Relaxed structures from a DFT study of CH3C(C)CH adsorbed on Mo(110)

They can include metastable forms and reference structures, such as a clean host or a free molecule. Learned potentials proposed many of the starting structures, and made any amorphous part.

A slab (C4H4Mo64), relaxed in rev-vdW-DF2 with the first 32 atoms held:
72
Lattice="10.9074 0 0 -3.6358 10.2836 0 0 0 25" pbc="T T F"
Mo 0 0 6
Mo 2.727 0 6
Mo 5.454 0 6
Mo 8.181 0 6
Mo -0.909 2.571 6
Mo 1.818 2.571 6
Mo 4.545 2.571 6
Mo 7.272 2.571 6
Mo -1.818 5.142 6
Mo 0.909 5.142 6
Mo 3.636 5.142 6
Mo 6.363 5.142 6
Mo -2.727 7.713 6
Mo 0 7.713 6
Mo 2.727 7.713 6
Mo 5.454 7.713 6
Mo 0.909 1.285 8.226
Mo 3.636 1.285 8.226
Mo 6.363 1.285 8.226
Mo 9.089 1.285 8.226
Mo 0 3.856 8.226
Mo 2.727 3.856 8.226
Mo 5.454 3.856 8.226
Mo 8.181 3.856 8.226
Mo -0.909 6.427 8.226
Mo 1.818 6.427 8.226
Mo 4.545 6.427 8.226
Mo 7.272 6.427 8.226
Mo -1.818 8.998 8.226
Mo 0.909 8.998 8.226
Mo 3.636 8.998 8.226
Mo 6.363 8.998 8.226
Mo -0.879 2.616 10.404
Mo 2.71 7.683 10.442
Mo 0.004 0.025 10.455
Mo 2.728 0.005 10.457
Mo 1.835 2.571 10.463
Mo 4.567 2.553 10.472
Mo 7.289 2.561 10.479
Mo 0.91 5.146 10.458
Mo 3.642 5.114 10.452
Mo 6.359 5.135 10.463
Mo 9.08 5.154 10.456
Mo -0.016 7.717 10.46
Mo 5.43 7.719 10.5
Mo 8.153 7.732 10.482
Mo 1.828 10.274 10.47
Mo 4.559 10.271 10.459
Mo 6.437 1.216 12.648
Mo 0.926 1.281 12.603
Mo 3.67 1.268 12.596
Mo 9.195 1.419 12.6
Mo 0.014 3.861 12.578
Mo 2.75 3.857 12.597
Mo 5.475 3.852 12.601
Mo 8.172 3.895 12.611
Mo -0.92 6.432 12.615
Mo 1.775 6.39 12.589
Mo 4.572 6.395 12.646
Mo 7.333 6.386 12.605
Mo -1.875 8.997 12.609
Mo 0.847 8.985 12.608
Mo 3.456 8.871 12.666
Mo 6.299 8.984 12.754
C 4.651 10.264 13.725
C 4.847 7.888 14.201
C 4.914 9.231 14.701
H 4.933 7.09 14.968
C 5.144 9.543 16.158
H 9.293 0.224 16.261
H 5.741 8.756 16.641
H 4.178 9.614 16.682

A slab (C4H4Mo64), relaxed in rev-vdW-DF2 with the first 32 atoms held:
72
Lattice="10.9074 0 0 -3.6358 10.2836 0 0 0 25" pbc="T T F"
Mo 0 0 6
Mo 2.727 0 6
Mo 5.454 0 6
Mo 8.181 0 6
Mo -0.909 2.571 6
Mo 1.818 2.571 6
Mo 4.545 2.571 6
Mo 7.272 2.571 6
Mo -1.818 5.142 6
Mo 0.909 5.142 6
Mo 3.636 5.142 6
Mo 6.363 5.142 6
Mo -2.727 7.713 6
Mo 0 7.713 6
Mo 2.727 7.713 6
Mo 5.454 7.713 6
Mo 0.909 1.285 8.226
Mo 3.636 1.285 8.226
Mo 6.363 1.285 8.226
Mo 9.089 1.285 8.226
Mo 0 3.856 8.226
Mo 2.727 3.856 8.226
Mo 5.454 3.856 8.226
Mo 8.181 3.856 8.226
Mo -0.909 6.427 8.226
Mo 1.818 6.427 8.226
Mo 4.545 6.427 8.226
Mo 7.272 6.427 8.226
Mo -1.818 8.998 8.226
Mo 0.909 8.998 8.226
Mo 3.636 8.998 8.226
Mo 6.363 8.998 8.226
Mo 10 2.543 10.447
Mo 1.813 2.553 10.444
Mo 2.75 7.727 10.45
Mo -0.914 10.28 10.445
Mo 5.455 0.007 10.455
Mo 8.188 0.004 10.466
Mo 4.541 2.572 10.459
Mo 7.275 2.575 10.46
Mo -1.807 5.133 10.483
Mo 0.912 5.132 10.479
Mo 6.362 5.147 10.47
Mo 3.63 5.154 10.492
Mo -0.011 7.726 10.452
Mo 5.467 7.706 10.463
Mo 8.179 7.708 10.461
Mo 7.274 10.272 10.462
Mo 0.933 1.26 12.594
Mo 3.634 1.303 12.614
Mo 6.38 1.28 12.606
Mo 9.119 1.302 12.587
Mo 5.516 3.804 12.602
Mo 8.188 3.857 12.595
Mo 7.23 6.412 12.61
Mo 1.798 6.599 12.605
Mo -1.817 8.985 12.607
Mo 3.668 9.013 12.582
Mo 6.352 8.964 12.61
Mo 0.899 9.051 12.582
Mo 2.789 3.77 12.681
Mo 0.043 3.863 12.657
Mo 4.488 6.36 12.689
Mo -0.952 6.463 12.704
C 0.446 5.522 13.887
C 2.96 5.421 14.102
C 1.616 4.935 14.533
H 3.662 5.541 14.95
C 1.49 4.359 15.932
H 0.555 3.792 16.036
H 2.34 3.7 16.158
H 1.476 5.179 16.67

A slab (C4H4Mo64), relaxed in rev-vdW-DF2 with the first 32 atoms held:
72
Lattice="10.9074 0 0 -3.6358 10.2836 0 0 0 25" pbc="T T F"
Mo 0 0 6
Mo 2.727 0 6
Mo 5.454 0 6
Mo 8.181 0 6
Mo -0.909 2.571 6
Mo 1.818 2.571 6
Mo 4.545 2.571 6
Mo 7.272 2.571 6
Mo -1.818 5.142 6
Mo 0.909 5.142 6
Mo 3.636 5.142 6
Mo 6.363 5.142 6
Mo -2.727 7.713 6
Mo 0 7.713 6
Mo 2.727 7.713 6
Mo 5.454 7.713 6
Mo 0.909 1.285 8.226
Mo 3.636 1.285 8.226
Mo 6.363 1.285 8.226
Mo 9.089 1.285 8.226
Mo 0 3.856 8.226
Mo 2.727 3.856 8.226
Mo 5.454 3.856 8.226
Mo 8.181 3.856 8.226
Mo -0.909 6.427 8.226
Mo 1.818 6.427 8.226
Mo 4.545 6.427 8.226
Mo 7.272 6.427 8.226
Mo -1.818 8.998 8.226
Mo 0.909 8.998 8.226
Mo 3.636 8.998 8.226
Mo 6.363 8.998 8.226
Mo 0.011 0.031 10.428
Mo 0.882 5.135 10.433
Mo 3.601 5.123 10.438
Mo 8.195 0.011 10.463
Mo 1.819 2.576 10.467
Mo 4.549 2.57 10.455
Mo 7.274 2.574 10.456
Mo 9.994 2.579 10.468
Mo -1.821 5.149 10.458
Mo 6.371 5.145 10.463
Mo 0.005 7.706 10.479
Mo 2.734 7.701 10.481
Mo 5.451 7.728 10.475
Mo 8.168 7.728 10.484
Mo -0.905 10.281 10.46
Mo 1.823 10.282 10.469
Mo 0.888 1.268 12.584
Mo 3.636 1.277 12.609
Mo 6.353 1.324 12.613
Mo 9.083 1.268 12.597
Mo 5.465 3.829 12.608
Mo 0.008 3.898 12.592
Mo 2.717 3.868 12.576
Mo 8.178 3.87 12.61
Mo 4.655 6.323 12.628
Mo -0.893 6.447 12.618
Mo -1.843 9.003 12.607
Mo 0.849 9.062 12.616
Mo 3.577 9.056 12.643
Mo 7.339 6.383 12.654
Mo 1.852 6.476 12.702
Mo 6.327 8.991 12.683
C 3.278 7.376 13.912
C 5.774 7.53 14.191
C 4.451 7.198 14.728
H 6.583 7.194 14.882
C 4.322 6.58 16.099
H 3.421 5.954 16.158
H 5.208 5.977 16.344
H 4.232 7.378 16.855

A slab (C4H4Mo64), relaxed in rev-vdW-DF2 with the first 32 atoms held:
72
Lattice="10.9074 0 0 -3.6358 10.2836 0 0 0 25" pbc="T T F"
Mo 0 0 6
Mo 2.727 0 6
Mo 5.454 0 6
Mo 8.181 0 6
Mo -0.909 2.571 6
Mo 1.818 2.571 6
Mo 4.545 2.571 6
Mo 7.272 2.571 6
Mo -1.818 5.142 6
Mo 0.909 5.142 6
Mo 3.636 5.142 6
Mo 6.363 5.142 6
Mo -2.727 7.713 6
Mo 0 7.713 6
Mo 2.727 7.713 6
Mo 5.454 7.713 6
Mo 0.909 1.285 8.226
Mo 3.636 1.285 8.226
Mo 6.363 1.285 8.226
Mo 9.089 1.285 8.226
Mo 0 3.856 8.226
Mo 2.727 3.856 8.226
Mo 5.454 3.856 8.226
Mo 8.181 3.856 8.226
Mo -0.909 6.427 8.226
Mo 1.818 6.427 8.226
Mo 4.545 6.427 8.226
Mo 7.272 6.427 8.226
Mo -1.818 8.998 8.226
Mo 0.909 8.998 8.226
Mo 3.636 8.998 8.226
Mo 6.363 8.998 8.226
Mo 0.005 0.003 10.447
Mo 8.194 0.015 10.445
Mo 7.295 2.572 10.447
Mo 0.909 5.122 10.447
Mo -0.01 7.675 10.443
Mo 8.174 7.708 10.448
Mo 2.718 0.008 10.457
Mo 5.463 0.002 10.485
Mo -0.899 2.571 10.467
Mo 1.823 2.576 10.46
Mo 4.564 2.562 10.489
Mo 3.622 5.144 10.484
Mo 6.357 5.135 10.465
Mo 9.083 5.133 10.468
Mo 2.707 7.708 10.48
Mo 5.457 7.71 10.454
Mo 0.931 1.288 12.605
Mo 9.11 1.283 12.589
Mo 5.45 3.842 12.612
Mo 8.161 3.815 12.587
Mo 0.045 3.89 12.597
Mo 2.745 3.887 12.61
Mo -0.898 6.42 12.568
Mo 4.625 6.396 12.61
Mo 7.267 6.419 12.612
Mo -1.884 9.013 12.608
Mo 0.721 9.01 12.608
Mo 3.713 8.992 12.625
Mo 6.388 8.988 12.597
Mo 6.352 1.219 12.711
Mo 3.596 1.286 12.659
Mo 1.862 6.557 12.75
C 2.25 8.198 13.928
C 4.956 0.295 14.126
C 2.363 9.54 14.506
H 4.466 0.741 15.013
C 3.002 9.705 15.874
H 3.897 9.072 15.959
H 6.921 0.47 16.052
H 2.29 9.395 16.658
